Relaxed crystal structures

ZnP2O6 (C2/c), relaxed in PBE:
{"group": "C2/c", "cell": {"a": 10.049, "b": 9.208, "c": 5.018, "beta": 110.03}, "sites": [["Zn", "4e", 0, 0.1317, 0.25], ["P", "8f", 0.2136, 0.4116, 0.2487], ["O", "8f", 0.1263, 0.0742, 0.6439], ["O", "8f", 0.1498, 0.491, 0.4664], ["O", "8f", 0.1471, 0.2644, 0.1862]]}

ZnP2O6 (I-42m), relaxed in PBE:
{"group": "I-42m", "cell": {"a": 8.749, "c": 9.11}, "sites": [["Zn", "4d", 0, 0.5, 0.25], ["P", "8g", 0.242, 0, 0.5], ["O", "8i", 0.1281, 0.1281, 0.4342], ["O", "16j", 0.3279, 0.0649, 0.6284]]}

CdP2O6 (I-42m), relaxed in PBE:
{"group": "I-42m", "cell": {"a": 9.062, "c": 9.696}, "sites": [["Cd", "4d", 0, 0.5, 0.25], ["P", "8g", 0.2333, 0, 0.5], ["O", "8i", 0.1228, 0.1228, 0.4364], ["O", "16j", 0.316, 0.0646, 0.6199]]}

ZnP2O6 (I4122), relaxed in PBE:
{"group": "I4_122", "cell": {"a": 10.278, "c": 9.717}, "sites": [["Zn", "4a", 0, 0, 0], ["P", "8f", 0.1356, 0.25, 0.125], ["O", "8d", 0.2385, 0.2385, 0], ["O", "16g", 0.0594, 0.1257, 0.1403]]}

SnP2O6 (C2), relaxed in PBE:
{"group": "I2", "cell": {"a": 10.417, "b": 9.8, "c": 9.834, "beta": 101.92}, "sites": [["Sn", "4c", 0.8307, 0.9333, 0.1159], ["P", "4c", 0.8966, 0.2615, 0.2366], ["P", "2a", 0, 0.1785, 0], ["P", "2b", 0, 0.4092, 0.5], ["O", "4c", 0.9841, 0.2865, 0.1207], ["O", "4c", 0.4961, 0.8042, 0.1256], ["O", "4c", 0.8714, 0.1101, 0.2516], ["O", "4c", 0.8741, 0.0991, 0.9557], ["O", "4c", 0.7176, 0.8575, 0.2866], ["O", "4c", 0.6259, 0.9899, 0.0242]]}

Mn2P2O7 (C2/m), relaxed in PBE:
{"group": "C2/m", "cell": {"a": 6.722, "b": 8.632, "c": 4.603, "beta": 103.29}, "sites": [["Mn", "4h", 0, 0.31, 0.5], ["P", "4i", 0.2149, 0, 0.9069], ["O", "2a", 0, 0, 0], ["O", "4i", 0.3743, 0, 0.2067], ["O", "8j", 0.2229, 0.148, 0.7234]]}

MnP2O6 (I4122), relaxed in PBE:
{"group": "I4_122", "cell": {"a": 10.568, "c": 9.742}, "sites": [["Mn", "4a", 0, 0, 0], ["P", "8f", 0.1392, 0.25, 0.125], ["O", "8d", 0.2393, 0.2393, 0], ["O", "16g", 0.0651, 0.1289, 0.1395]]}

NbO(PO4) (P4/nmm), relaxed in PBE:
{"group": "P4/nmm", "origin": 2, "cell": {"a": 6.486, "c": 4.217}, "sites": [["Nb", "2c", 0.25, 0.25, 0.2782], ["P", "2a", 0.75, 0.25, 0], ["O", "2c", 0.25, 0.25, 0.6944], ["O", "8i", 0.25, 0.5552, 0.2099]]}
